Relaxed structures from a DFT study of Rh on Zr's site in ZrO2 (P21/c)

They can include metastable forms and reference structures, such as a clean host or a free molecule. Learned potentials proposed many of the starting structures, and made any amorphous part.

A periodic cell (O96RhZr47, net moment 1 μB), relaxed in HSE06:
144
Lattice="-4.2917 -10.4497 -5.2508 4.2917 -10.4497 5.2508 -11.1685 5.2249 5.2802" pbc="T T T"
Zr -3.395 -10.275 -3.739
O -4.948 -9.104 -2.745
O -4.488 -6.561 -2.492
O -4.517 -11.771 -2.435
O -2.592 -4.296 -1.857
O -2.609 -14.778 -1.834
O -2.615 -9.556 -1.832
O -7.769 -9.536 -1.83
Zr -6.072 -10.668 -1.496
Zr -6.046 -5.442 -1.512
Zr -3.816 -13.289 -1.09
Zr -8.961 -8.054 -1.082
Zr -3.807 -8.069 -1.104
O -2.113 -17.391 -0.781
O -7.275 -12.151 -0.757
O -2.106 -12.172 -0.783
O -12.405 -6.937 -0.761
O -7.254 -6.925 -0.767
O -2.109 -6.926 -0.785
O -0.232 -19.764 -0.145
O -5.379 -14.411 -0.111
O -0.218 -14.425 -0.127
O -10.514 -9.181 -0.109
O -5.373 -9.174 -0.111
O -0.244 -9.18 -0.13
O -10.534 -3.961 -0.107
O -0.224 -3.981 -0.124
O -5.344 -3.927 -0.136
O -10.073 -6.496 0.143
O -4.925 -6.475 0.14
O -4.938 -11.723 0.162
O -3.008 -3.465 0.731
O -3.044 -13.969 0.799
O -8.189 -8.745 0.805
O -3.047 -8.731 0.799
O -13.371 -3.532 0.814
O -8.189 -3.521 0.798
Zr -1.341 -18.097 1.105
Zr -6.499 -12.847 1.124
Zr -1.346 -12.844 1.104
Zr -11.637 -7.628 1.121
Zr -6.484 -7.606 1.12
Zr -1.35 -7.597 1.103
Zr -11.665 -2.396 1.115
Zr -6.484 -2.385 1.106
Zr -1.286 -2.338 1.108
Zr -4.237 -15.459 1.544
Zr 0.905 -15.464 1.521
Zr -9.392 -10.236 1.542
Zr -4.25 -10.225 1.541
Zr 0.848 -10.215 1.488
Zr -9.398 -5.005 1.545
Zr -4.226 -4.958 1.506
Zr 0.911 -4.995 1.521
Zr -4.241 0.221 1.537
O -2.531 -11.346 1.845
O -2.534 -6.096 1.83
O -2.529 -16.589 1.851
O -7.694 -11.363 1.867
O -12.81 -6.13 1.873
O -7.693 -6.132 1.866
O -7.691 -0.902 1.851
O -2.535 -0.892 1.854
O -5.806 -14.337 2.518
O -0.636 -14.314 2.504
O -10.956 -9.13 2.524
O -5.808 -9.104 2.521
O -0.639 -9.091 2.51
O -10.961 -3.884 2.523
O -5.804 -3.877 2.502
O -0.639 -3.858 2.505
O -5.81 1.347 2.512
O -5.367 -17.013 2.762
O -10.521 -11.839 2.769
O -5.362 -11.795 2.779
O -0.199 -11.766 2.751
O -10.494 -6.581 2.778
O -5.354 -6.556 2.774
O -0.22 -6.553 2.761
O -10.518 -1.337 2.776
O -5.361 -1.337 2.761
O -8.642 -14.767 3.412
O -3.467 -14.771 3.422
O -8.629 -9.554 3.434
O -3.473 -9.541 3.423
O 1.698 -9.52 3.384
O -8.627 -4.32 3.429
O -3.463 -4.286 3.392
O -8.631 0.911 3.429
Zr -6.93 -15.902 3.746
Zr -12.073 -10.69 3.749
Zr -1.774 -10.668 3.741
Zr -12.083 -5.457 3.741
Zr -6.927 -5.452 3.747
Zr -1.779 -5.431 3.73
Zr -6.936 -0.207 3.74
Zr -6.937 -10.695 3.761
Zr -12.07 -0.223 3.758
Zr 0.534 -13.243 4.125
Zr -9.878 -13.35 4.196
Zr -4.677 -13.289 4.17
Zr -9.824 -8.072 4.172
Zr -4.682 -8.06 4.165
Zr 0.462 -8.023 4.174
Zr -9.837 -2.836 4.167
Zr -4.684 -2.828 4.167
Zr -9.861 2.429 4.212
O 2.31 -12.033 4.4
O -8.144 -12.177 4.492
O -2.968 -12.155 4.476
O -8.126 -6.93 4.506
O -2.973 -6.919 4.473
O -8.134 -1.708 4.484
O -1.096 -9.171 5.132
O -6.242 -3.962 5.146
O -6.246 -9.185 5.154
O -10.954 -11.76 5.407
O -5.798 -11.728 5.402
O -0.621 -11.707 5.375
O -10.948 -6.499 5.402
O -5.793 -6.512 5.424
O -0.63 -6.501 5.386
O -10.942 -1.283 5.409
O -5.801 -1.272 5.393
O -10.772 3.774 5.604
O -3.905 -8.742 6.045
O 1.23 -8.733 6.036
O -3.915 -3.53 6.049
O -9.058 -8.748 6.059
O -9.076 -3.53 6.05
O -9.01 1.653 6.051
Zr -7.354 -7.638 6.39
Zr -2.207 -7.618 6.366
Zr -7.378 -2.387 6.362
Zr -5.103 -10.224 6.807
Zr -5.123 -5.014 6.807
O -8.557 -11.353 7.117
O -8.608 -6.153 7.114
O -3.424 -6.142 7.114
O -8.568 -0.924 7.126
O -6.661 -9.083 7.783
O -6.772 -3.921 7.778
O -6.29 -6.496 8.086
Rh -7.899 -5.355 8.754

A periodic cell (O96RhZr47, charge +2, net moment 3 μB), relaxed in HSE06:
144
Lattice="-4.2917 -10.4497 -5.2508 4.2917 -10.4497 5.2508 -11.1685 5.2249 5.2802" pbc="T T T"
Zr -3.36 -10.181 -3.676
O -4.944 -9.083 -2.748
O -4.497 -11.794 -2.462
O -4.495 -6.54 -2.486
O -2.582 -4.224 -1.863
O -2.616 -14.787 -1.832
O -7.761 -9.549 -1.839
O -2.608 -9.525 -1.817
Zr -6.064 -10.669 -1.498
Zr -6.083 -5.469 -1.51
Zr -3.801 -13.291 -1.071
Zr -8.971 -8.066 -1.083
Zr -3.823 -8.038 -1.08
O -2.109 -17.396 -0.787
O -7.259 -12.155 -0.767
O -2.097 -12.168 -0.782
O -12.395 -6.951 -0.773
O -7.264 -6.946 -0.767
O -2.126 -6.891 -0.774
O -0.198 -19.858 -0.186
O -5.373 -14.417 -0.104
O -0.21 -14.427 -0.118
O -10.536 -9.181 -0.102
O -5.373 -9.181 -0.112
O -0.25 -9.166 -0.129
O -10.54 -3.953 -0.103
O -5.361 -3.953 -0.135
O -0.24 -3.943 -0.131
O -10.078 -6.495 0.145
O -4.939 -6.487 0.147
O -4.923 -11.724 0.151
O -3.021 -3.453 0.716
O -3.037 -13.968 0.806
O -8.2 -8.754 0.802
O -3.049 -8.717 0.806
O -13.387 -3.478 0.833
O -8.191 -3.52 0.797
Zr -1.368 -18.066 1.11
Zr -6.492 -12.842 1.121
Zr -1.343 -12.839 1.098
Zr -11.633 -7.617 1.124
Zr -6.498 -7.619 1.128
Zr -1.354 -7.588 1.102
Zr -11.647 -2.38 1.122
Zr -6.495 -2.389 1.115
Zr -1.329 -2.431 1.199
Zr -4.256 -15.454 1.543
Zr 0.905 -15.46 1.524
Zr -9.396 -10.236 1.544
Zr -4.241 -10.226 1.538
Zr 0.832 -10.19 1.478
Zr -9.397 -5.002 1.543
Zr -4.243 -4.992 1.535
Zr 0.91 -5.01 1.525
Zr -4.238 0.214 1.535
O -2.503 -11.333 1.842
O -2.538 -6.094 1.841
O -7.681 -0.91 1.849
O -2.525 -0.921 1.835
O -2.545 -16.599 1.852
O -7.696 -11.363 1.864
O -12.843 -6.118 1.872
O -7.696 -6.136 1.87
O -5.813 -14.337 2.519
O -0.663 -14.321 2.519
O -10.966 -9.126 2.524
O -5.804 -9.106 2.521
O -0.632 -9.092 2.514
O -10.967 -3.88 2.523
O -5.804 -3.882 2.506
O -0.657 -3.877 2.521
O -5.806 1.334 2.517
O -5.369 -17.019 2.763
O -10.527 -11.854 2.763
O -5.354 -11.794 2.768
O -0.154 -11.78 2.759
O -10.514 -6.577 2.772
O -5.35 -6.551 2.776
O -0.218 -6.551 2.758
O -10.522 -1.334 2.769
O -5.348 -1.345 2.755
O -8.646 -14.765 3.413
O -3.48 -14.781 3.421
O -8.634 -9.553 3.438
O -3.47 -9.551 3.43
O 1.709 -9.512 3.37
O -8.632 -4.319 3.429
O -3.455 -4.286 3.389
O -8.615 0.879 3.429
Zr -6.923 -15.899 3.747
Zr -12.071 -10.684 3.746
Zr -6.933 -10.689 3.743
Zr -1.772 -10.667 3.743
Zr -12.072 -5.449 3.749
Zr -6.931 -5.445 3.75
Zr -1.781 -5.446 3.748
Zr -6.902 -0.226 3.742
Zr -12.078 -0.208 3.756
Zr 0.402 -13.309 4.122
Zr -9.794 2.358 4.145
Zr -9.848 -13.327 4.188
Zr -4.676 -13.289 4.164
Zr -9.824 -8.066 4.171
Zr -4.674 -8.061 4.162
Zr 0.461 -8.023 4.179
Zr -9.836 -2.828 4.158
Zr -4.675 -2.831 4.168
O 2.506 -11.881 4.433
O -8.139 -12.174 4.49
O -2.95 -12.169 4.469
O -8.126 -6.925 4.514
O -2.971 -6.929 4.48
O -8.126 -1.712 4.477
O -6.25 -9.179 5.148
O -1.091 -9.185 5.14
O -6.239 -3.959 5.153
O -10.959 -11.77 5.409
O -5.792 -11.723 5.392
O -0.601 -11.731 5.368
O -10.94 -6.483 5.402
O -5.787 -6.514 5.428
O -0.629 -6.512 5.387
O -10.946 -1.263 5.401
O -5.793 -1.272 5.385
O -10.737 3.783 5.606
O 1.245 -8.751 6.026
O -9.081 -3.518 6.047
O -3.905 -3.532 6.046
O -9.061 -8.716 6.072
O -3.909 -8.745 6.052
O -9.081 1.73 6.064
Zr -7.379 -2.384 6.343
Zr -7.328 -7.666 6.361
Zr -2.205 -7.629 6.372
Zr -5.092 -10.246 6.784
Zr -5.095 -5.016 6.796
O -8.559 -11.33 7.12
O -8.529 -6.066 7.112
O -3.419 -6.145 7.113
O -8.557 -0.894 7.102
O -6.638 -9.098 7.766
O -6.787 -3.948 7.773
O -6.268 -6.515 8.123
Rh -7.864 -5.337 8.738

A periodic cell (O96RhZr47, charge -5), relaxed in HSE06:
144
Lattice="-4.2917 -10.4497 -5.2508 4.2917 -10.4497 5.2508 -11.1685 5.2249 5.2802" pbc="T T T"
Zr -3.4 -10.198 -3.716
O -4.981 -9.121 -2.677
O -4.497 -6.598 -2.503
O -4.505 -11.779 -2.412
O -2.607 -14.765 -1.819
O -7.783 -9.548 -1.797
O -2.615 -9.546 -1.825
O -2.645 -4.445 -1.811
Zr -6.068 -10.673 -1.481
Zr -6.019 -5.415 -1.527
Zr -3.811 -13.286 -1.078
Zr -8.964 -8.05 -1.077
Zr -3.817 -8.067 -1.072
O -2.086 -17.414 -0.812
O -7.271 -12.171 -0.78
O -2.098 -12.143 -0.771
O -2.102 -6.988 -0.792
O -12.417 -6.935 -0.776
O -7.246 -6.917 -0.772
O -0.255 -14.404 -0.153
O -0.261 -9.19 -0.16
O -5.375 -14.404 -0.119
O -10.525 -9.187 -0.125
O -5.408 -9.177 -0.078
O -0.203 -4.085 -0.052
O -10.497 -3.968 -0.118
O -5.363 -3.945 -0.143
O -0.131 -19.499 0.049
O -10.076 -6.495 0.144
O -4.916 -6.486 0.127
O -4.958 -11.723 0.166
O -3.03 -3.448 0.725
O -3.051 -13.947 0.807
O -8.216 -8.704 0.834
O -3.086 -8.733 0.819
O -13.246 -3.6 0.792
O -8.191 -3.492 0.831
Zr -1.313 -18.11 1.083
Zr -6.526 -12.874 1.112
Zr -1.323 -12.807 1.11
Zr -1.307 -7.68 1.119
Zr -11.686 -7.605 1.101
Zr -6.501 -7.576 1.143
Zr -11.637 -2.411 1.119
Zr -6.438 -2.39 1.077
Zr -1.338 -2.383 1.149
Zr -4.23 -15.46 1.535
Zr 0.916 -15.475 1.5
Zr -9.414 -10.249 1.527
Zr -9.392 -5.002 1.544
Zr -4.233 -4.967 1.494
Zr 0.916 -5.016 1.527
Zr -4.243 0.226 1.528
Zr 1.315 -10.444 1.626
Zr -4.285 -10.227 1.563
O -2.515 -16.537 1.829
O -7.685 -11.352 1.824
O -2.616 -11.357 1.826
O -2.509 -6.106 1.809
O -7.67 -0.885 1.825
O -12.835 -6.129 1.888
O -7.682 -6.073 1.851
O -2.545 -0.889 1.875
O -0.616 -14.329 2.449
O -5.786 -14.329 2.513
O 2.011 -12.308 2.525
O -10.967 -9.089 2.499
O -5.863 -9.094 2.538
O -0.795 -9.075 2.546
O -10.955 -3.9 2.514
O -5.781 -3.865 2.49
O -0.627 -3.9 2.542
O -5.807 1.358 2.511
O -0.357 -11.768 2.737
O -5.356 -6.553 2.739
O -0.178 -6.574 2.749
O -5.353 -1.333 2.747
O -5.33 -17.018 2.771
O -5.388 -11.795 2.792
O -10.51 -11.74 2.782
O -10.497 -6.565 2.768
O -10.503 -1.377 2.786
O -8.607 -14.788 3.426
O -3.462 -14.77 3.439
O -8.693 -9.671 3.412
O -3.542 -9.572 3.441
O 1.563 -9.612 3.409
O -3.438 -4.301 3.371
O -8.654 0.892 3.432
O -8.683 -4.377 3.493
Zr -6.942 -15.911 3.728
Zr -1.777 -10.63 3.71
Zr -1.755 -5.465 3.714
Zr -6.958 -0.219 3.72
Zr -12.072 -10.678 3.759
Zr -6.951 -10.684 3.767
Zr -12.046 -5.444 3.77
Zr -12.062 -0.257 3.768
Zr -7.022 -5.515 3.881
Zr 0.712 -13.17 4.014
Rh 3.178 -11.838 4.069
Zr -9.836 -8.107 4.124
Zr 0.499 -8.135 4.106
Zr -9.869 -13.345 4.172
Zr -4.664 -13.276 4.174
Zr -4.728 -8.036 4.172
O -7.997 -7.256 4.244
Zr -4.685 -2.862 4.151
Zr -9.852 -2.847 4.221
Zr -9.969 2.441 4.181
O -2.957 -6.957 4.435
O -8.11 -1.738 4.447
O -8.116 -12.193 4.476
O -2.964 -12.163 4.473
O -6.22 -3.942 5.11
O -6.243 -9.208 5.181
O -1.092 -9.179 5.153
O -5.722 -6.53 5.325
O -10.934 -11.687 5.394
O -5.784 -11.732 5.407
O -0.585 -11.697 5.36
O -10.88 -6.551 5.404
O -0.648 -6.472 5.386
O -10.937 -1.317 5.408
O -5.786 -1.276 5.379
O -10.828 3.877 5.581
O -9.035 -8.872 5.958
O -3.894 -3.549 6.019
O -3.903 -8.729 6.054
O 1.227 -8.713 6.071
O -8.058 -5.661 6.086
O -9.145 -3.368 6.147
O -9.048 1.696 6.073
Zr -7.453 -7.582 6.418
Zr -2.203 -7.601 6.351
Zr -7.351 -2.4 6.386
Zr -5.117 -10.204 6.812
Zr -5.211 -5.047 6.822
O -8.557 -11.412 7.115
O -3.35 -6.095 7.075
O -8.517 -0.858 7.099
O -6.538 -3.735 7.717
O -6.721 -9.194 7.796
O -6.04 -6.66 7.862

A periodic cell (O96RhZr47, charge -4, net moment 1 μB), relaxed in HSE06:
144
Lattice="-4.2917 -10.4497 -5.2508 4.2917 -10.4497 5.2508 -11.1685 5.2249 5.2802" pbc="T T T"
Zr -3.41 -10.246 -3.745
O -4.983 -9.121 -2.687
O -4.485 -6.589 -2.511
O -4.516 -11.779 -2.441
O -2.614 -14.764 -1.823
O -7.796 -9.563 -1.784
O -2.63 -9.562 -1.837
O -2.659 -4.392 -1.821
Zr -6.065 -10.669 -1.486
Zr -6.05 -5.459 -1.527
Zr -3.811 -13.277 -1.089
Zr -8.973 -8.056 -1.072
Zr -3.815 -8.072 -1.082
O -2.076 -17.413 -0.813
O -7.255 -12.181 -0.782
O -2.097 -12.148 -0.784
O -7.254 -6.958 -0.77
O -2.106 -6.962 -0.813
O -12.4 -6.947 -0.791
O -0.264 -9.132 -0.207
O -5.37 -14.399 -0.124
O -0.224 -14.398 -0.132
O -10.529 -9.185 -0.11
O -5.401 -9.184 -0.072
O -10.503 -3.963 -0.129
O -5.407 -3.974 -0.105
O -0.246 -3.974 -0.116
O -0.146 -19.528 0.026
O -10.078 -6.492 0.137
O -4.93 -6.507 0.129
O -4.93 -11.721 0.158
O -3.04 -13.949 0.803
O -3.06 -8.744 0.802
O -13.273 -3.575 0.804
O -8.217 -3.459 0.827
O -8.236 -8.698 0.878
O -3.085 -3.544 0.861
Zr -1.3 -18.112 1.084
Zr -6.5 -12.858 1.11
Zr -1.294 -12.818 1.093
Zr -1.298 -7.666 1.106
Zr -11.665 -7.606 1.108
Zr -11.651 -2.401 1.102
Zr -6.481 -2.384 1.116
Zr -1.347 -2.365 1.09
Zr -6.513 -7.593 1.163
Zr -4.223 -15.457 1.527
Zr 0.909 -15.431 1.508
Zr -9.4 -4.987 1.528
Zr 0.913 -4.988 1.516
Zr -4.239 0.23 1.534
Zr -9.413 -10.252 1.561
Zr -4.249 -10.23 1.558
Zr -4.268 -5.028 1.56
O -2.523 -16.559 1.836
O -2.539 -11.36 1.835
O -7.669 -11.327 1.83
O -2.523 -6.146 1.839
O -7.661 -6.022 1.803
O -7.687 -0.877 1.842
O -12.811 -6.119 1.869
O -2.545 -0.88 1.87
O -0.672 -14.356 2.486
O -5.788 -14.332 2.503
O -10.954 -9.071 2.521
O -5.825 -9.122 2.541
O -0.741 -9.097 2.506
O -10.962 -3.875 2.493
O -5.81 -3.87 2.526
O -0.646 -3.883 2.513
O -5.812 1.351 2.514
O -0.183 -11.829 2.726
O -5.358 -6.582 2.747
O -0.173 -6.571 2.74
O -5.335 -17.027 2.767
O -10.523 -11.764 2.781
O -5.365 -11.802 2.775
O -10.475 -6.546 2.766
O -10.519 -1.344 2.776
O -5.364 -1.335 2.765
O -8.62 -14.803 3.43
O -3.48 -14.795 3.447
O -3.488 -9.582 3.437
O -8.65 0.912 3.443
O -8.739 -9.735 3.515
O 1.538 -9.641 3.461
O -3.48 -4.363 3.454
O -8.686 -4.33 3.46
Zr -6.926 -15.901 3.722
Zr -1.715 -10.651 3.687
Zr -1.753 -5.468 3.716
Zr -6.946 -0.209 3.738
Zr -12.067 -10.668 3.765
Zr -6.944 -10.692 3.765
Zr -12.056 -5.425 3.759
Zr -12.084 -0.213 3.752
Zr -7.048 -5.497 3.854
Zr 0.499 -8.118 4.115
Zr -9.791 -8.048 4.132
O -7.897 -7.349 4.079
Zr -9.871 -13.349 4.179
Zr -4.653 -13.27 4.163
Zr 0.496 -13.294 4.183
Zr -4.694 -8.056 4.16
Zr -4.686 -2.86 4.159
Zr -9.861 -2.813 4.188
Zr -9.916 2.461 4.171
O -2.94 -6.98 4.44
O 2.143 -12.307 4.545
O -8.097 -12.231 4.452
O -2.941 -12.174 4.455
O -8.11 -1.719 4.458
O -1.087 -9.186 5.143
O -6.224 -3.937 5.134
O -6.234 -9.206 5.186
O -5.697 -6.51 5.322
O -10.926 -11.68 5.4
O -5.784 -11.719 5.395
O -0.634 -11.714 5.386
O -10.909 -6.503 5.376
O -0.64 -6.475 5.38
O -5.783 -1.263 5.397
O -10.948 -1.248 5.393
O -10.814 3.825 5.562
O -8.173 -5.742 5.83
O -3.907 -8.726 6.061
O 1.224 -8.706 6.08
O -9.107 -8.604 6.111
O -3.898 -3.509 6.053
O -9.041 1.695 6.055
O -9.159 -3.338 6.153
Zr -7.333 -7.552 6.325
Zr -2.197 -7.609 6.35
Zr -7.35 -2.379 6.388
Zr -5.124 -10.201 6.821
Zr -9.862 -5.15 6.845
Zr -5.154 -5.009 6.796
O -8.538 -11.318 7.061
O -3.347 -6.089 7.065
O -8.52 -0.836 7.102
O -6.574 -3.773 7.716
O -6.711 -9.129 7.804
O -6.06 -6.645 7.869
Rh -7.989 -5.791 8.526

A periodic cell (O96RhZr47, charge -3), relaxed in HSE06:
144
Lattice="-4.2917 -10.4497 -5.2508 4.2917 -10.4497 5.2508 -11.1685 5.2249 5.2802" pbc="T T T"
Zr -3.428 -10.22 -3.753
O -4.994 -9.114 -2.713
O -4.527 -11.76 -2.492
O -4.507 -6.596 -2.505
O -2.626 -14.751 -1.832
O -7.797 -9.563 -1.79
O -2.631 -9.549 -1.849
O -2.678 -4.437 -1.809
Zr -6.079 -10.682 -1.509
Zr -6.061 -5.449 -1.529
Zr -3.834 -13.266 -1.113
Zr -8.979 -8.059 -1.08
Zr -3.815 -8.071 -1.093
O -2.103 -17.392 -0.79
O -2.124 -12.139 -0.789
O -12.37 -6.966 -0.8
O -7.247 -6.956 -0.797
O -2.093 -6.98 -0.791
O -7.277 -12.165 -0.747
O -5.384 -14.394 -0.129
O -0.248 -14.373 -0.133
O -10.531 -9.188 -0.1
O -5.388 -9.184 -0.096
O -0.225 -9.174 -0.125
O -10.51 -3.963 -0.108
O -5.418 -3.977 -0.112
O -0.23 -3.976 -0.135
O -0.144 -19.439 -0.04
O -4.941 -11.718 0.139
O -4.919 -6.504 0.116
O -10.068 -6.495 0.152
O -3.062 -13.938 0.791
O -8.208 -8.715 0.826
O -3.052 -8.746 0.805
O -13.288 -3.555 0.794
O -8.211 -3.487 0.829
O -3.083 -3.534 0.808
Zr -1.386 -2.332 1.023
Zr -1.331 -18.066 1.108
Zr -6.519 -12.851 1.115
Zr -1.329 -12.826 1.091
Zr -11.674 -7.602 1.117
Zr -6.488 -7.617 1.105
Zr -1.311 -7.643 1.111
Zr -11.651 -2.404 1.12
Zr -6.488 -2.387 1.116
Zr -4.241 -15.44 1.526
Zr 0.915 -15.45 1.511
Zr -4.25 -10.233 1.544
Zr -9.402 -5.003 1.549
Zr -4.245 -5.017 1.528
Zr 0.904 -4.97 1.512
Zr -4.252 0.227 1.549
Zr 1.048 -10.275 1.628
Zr -9.414 -10.219 1.559
O -2.523 -16.518 1.825
O -2.544 -11.349 1.845
O -7.668 -6.088 1.81
O -2.525 -6.132 1.83
O -7.691 -0.884 1.837
O -7.692 -11.338 1.854
O -12.838 -6.118 1.867
O -2.657 -0.981 1.939
O -5.793 -14.321 2.514
O -0.669 -14.342 2.488
O -10.961 -9.068 2.529
O -5.814 -9.106 2.517
O -0.674 -9.101 2.529
O -10.958 -3.883 2.529
O -5.806 -3.888 2.507
O -0.655 -3.861 2.497
O -5.825 1.347 2.525
O -0.216 -11.816 2.749
O -5.348 -6.582 2.725
O -5.326 -17.022 2.769
O -5.362 -11.789 2.773
O -10.507 -11.708 2.795
O -0.195 -6.568 2.753
O -10.502 -6.544 2.779
O -10.507 -1.359 2.784
O -5.392 -1.349 2.775
O -8.592 -14.792 3.438
O -3.484 -14.778 3.441
O -8.642 -9.567 3.446
O -3.485 -9.567 3.434
O -3.483 -4.344 3.426
O -8.649 0.895 3.428
O -8.645 -4.349 3.465
O 1.587 -9.653 3.579
Zr -6.915 -15.904 3.732
Zr -1.748 -10.665 3.728
Zr -6.915 -5.456 3.731
Zr -1.757 -5.446 3.718
Zr -6.945 -0.218 3.745
Zr -12.082 -10.655 3.767
Zr -6.928 -10.671 3.752
Zr -12.073 -5.434 3.76
Zr -12.078 -0.233 3.759
Zr -9.822 -13.303 4.135
Zr 0.475 -13.319 4.148
Zr -9.88 2.445 4.115
Zr -4.672 -13.276 4.171
Zr -4.676 -8.054 4.161
Zr 0.485 -8.087 4.164
Zr -9.821 -8.04 4.181
Zr -4.681 -2.854 4.176
Zr -9.834 -2.841 4.199
O 2.199 -12.39 4.358
O -8.065 -7.014 4.384
O -2.95 -6.957 4.446
O -8.104 -12.167 4.473
O -2.96 -12.167 4.469
O -8.119 -1.721 4.468
Rh 3.147 -10.654 4.6
O -6.221 -9.194 5.142
O -1.107 -9.186 5.148
O -6.254 -3.957 5.115
O -5.771 -6.477 5.301
O -10.943 -11.66 5.403
O -5.783 -11.723 5.399
O -0.636 -11.723 5.385
O -10.948 -6.491 5.402
O -0.644 -6.471 5.384
O -10.94 -1.271 5.409
O -5.786 -1.265 5.404
O -10.791 3.887 5.438
O -3.903 -3.523 6.043
O -9.069 -8.745 6.069
O -3.913 -8.72 6.058
O 1.176 -8.655 6.139
O -9.081 -3.453 6.127
O -9.053 1.711 6.057
Zr -7.32 -7.587 6.383
Zr -2.199 -7.601 6.361
Zr -7.339 -2.373 6.396
Zr -5.116 -10.219 6.803
Zr -5.161 -5.032 6.828
O -8.515 -6.127 6.878
O -8.55 -11.368 7.102
O -3.327 -6.076 7.065
O -8.543 -0.864 7.117
O -6.507 -3.724 7.694
O -6.726 -9.159 7.776
O -5.972 -6.718 7.824

A periodic cell (O96RhZr47, charge -2, net moment 1 μB), relaxed in HSE06:
144
Lattice="-4.2917 -10.4497 -5.2508 4.2917 -10.4497 5.2508 -11.1685 5.2249 5.2802" pbc="T T T"
Zr -3.385 -10.232 -3.731
O -4.941 -9.108 -2.756
O -4.488 -11.809 -2.498
O -4.498 -6.564 -2.515
O -2.61 -14.773 -1.829
O -7.768 -9.555 -1.806
O -2.622 -9.583 -1.836
O -2.71 -4.341 -1.821
Zr -6.043 -10.664 -1.523
Zr -6.047 -5.439 -1.521
Zr -3.815 -13.297 -1.087
Zr -8.961 -8.056 -1.076
Zr -3.742 -8.024 -1.096
O -2.129 -17.382 -0.786
O -7.243 -12.174 -0.787
O -2.102 -12.177 -0.785
O -12.415 -6.951 -0.761
O -2.052 -6.984 -0.828
O -7.25 -6.94 -0.778
O -0.24 -19.625 -0.129
O -5.388 -14.407 -0.087
O -0.223 -14.411 -0.117
O -10.512 -9.189 -0.106
O -5.376 -9.174 -0.112
O -0.222 -9.207 -0.126
O -10.525 -3.975 -0.1
O -5.391 -3.952 -0.106
O -0.159 -3.88 0.023
O -4.919 -11.715 0.13
O -4.919 -6.483 0.129
O -10.074 -6.501 0.152
O -3.059 -13.962 0.809
O -8.203 -8.713 0.829
O -3.042 -8.728 0.793
O -13.348 -3.553 0.788
O -8.207 -3.497 0.809
O -3.071 -3.478 0.83
Zr -1.339 -18.066 1.098
Zr -6.487 -12.836 1.117
Zr -1.338 -12.841 1.113
Zr -11.644 -7.624 1.123
Zr -6.478 -7.612 1.109
Zr -1.319 -7.557 1.059
Zr -11.641 -2.407 1.113
Zr -6.495 -2.38 1.114
Zr -1.308 -2.431 1.104
Zr 0.918 -15.45 1.522
Zr -9.395 -10.229 1.548
Zr -4.24 -10.209 1.521
Zr 0.909 -10.213 1.521
Zr -4.242 -4.995 1.536
Zr 0.893 -5.02 1.521
Zr -4.229 0.216 1.541
Zr -4.254 -15.458 1.551
Zr -9.398 -4.993 1.562
O -2.545 -16.578 1.848
O -7.662 -11.31 1.817
O -2.532 -11.339 1.835
O -7.681 -6.106 1.842
O -2.54 -6.104 1.849
O -7.687 -0.891 1.849
O -2.52 -0.874 1.842
O -12.841 -6.143 1.866
O -5.816 -14.33 2.527
O -0.717 -14.32 2.508
O -10.946 -9.105 2.536
O -5.808 -9.105 2.516
O -0.65 -9.091 2.499
O -10.979 -3.885 2.531
O -5.814 -3.872 2.517
O -5.802 1.342 2.517
O -0.679 -3.892 2.566
O -5.365 -17.023 2.78
O -10.482 -11.791 2.772
O -5.347 -11.795 2.756
O -0.204 -11.788 2.757
O -10.502 -6.566 2.783
O -5.363 -6.568 2.764
O -0.23 -6.545 2.811
O -10.492 -1.337 2.759
O -5.354 -1.341 2.769
O -8.648 -14.816 3.438
O -3.489 -14.789 3.441
O -3.48 -9.551 3.423
O 1.67 -9.547 3.424
O -8.64 -4.312 3.436
O -3.5 -4.336 3.448
Rh -12.167 -0.177 3.426
O -8.625 0.9 3.431
O -8.636 -9.578 3.463
Zr -6.921 -10.689 3.744
Zr -1.766 -10.666 3.728
Zr -6.938 -5.431 3.739
Zr -6.929 -0.223 3.743
Zr -6.936 -15.916 3.759
Zr -12.074 -10.681 3.752
Zr -12.073 -5.455 3.757
Zr -1.779 -5.446 3.756
Zr -9.822 -13.291 4.164
Zr -4.681 -13.286 4.167
Zr 0.487 -13.296 4.158
Zr -9.825 -8.06 4.185
Zr -4.686 -8.069 4.174
Zr 0.462 -8.056 4.152
Zr -9.884 -2.776 4.194
Zr -4.673 -2.829 4.171
Zr -9.864 2.344 4.21
O -8.049 -12.272 4.363
O -2.963 -12.167 4.462
O 2.201 -12.175 4.465
O -8.116 -6.938 4.468
O -2.979 -6.95 4.479
O -8.105 -1.719 4.48
O -6.251 -9.193 5.145
O -1.096 -9.177 5.132
O -6.227 -3.96 5.145
O -10.974 -11.731 5.375
O -5.783 -11.726 5.385
O -0.644 -11.704 5.392
O -10.94 -6.504 5.409
O -5.79 -6.497 5.397
O -0.654 -6.496 5.412
O -5.778 -1.27 5.396
O -10.933 3.978 5.405
O -10.777 -1.414 5.591
O -9.078 -8.693 6.083
O -3.921 -8.745 6.058
O 1.232 -8.728 6.053
O -9.02 -3.553 6.06
O -3.912 -3.496 6.077
O -8.984 1.654 6.059
Zr -7.354 -7.6 6.387
Zr -2.215 -7.632 6.37
Zr -7.358 -2.392 6.37
O -8.626 -11.397 6.774
Zr -5.151 -10.238 6.828
Zr -5.11 -5.011 6.802
O -8.55 -6.117 7.122
O -3.393 -6.124 7.099
O -8.516 -0.902 7.131
O -6.664 -9.043 7.765
O -6.666 -3.874 7.778
O -6.218 -6.551 8.034
Zr -7.784 -5.451 9.014
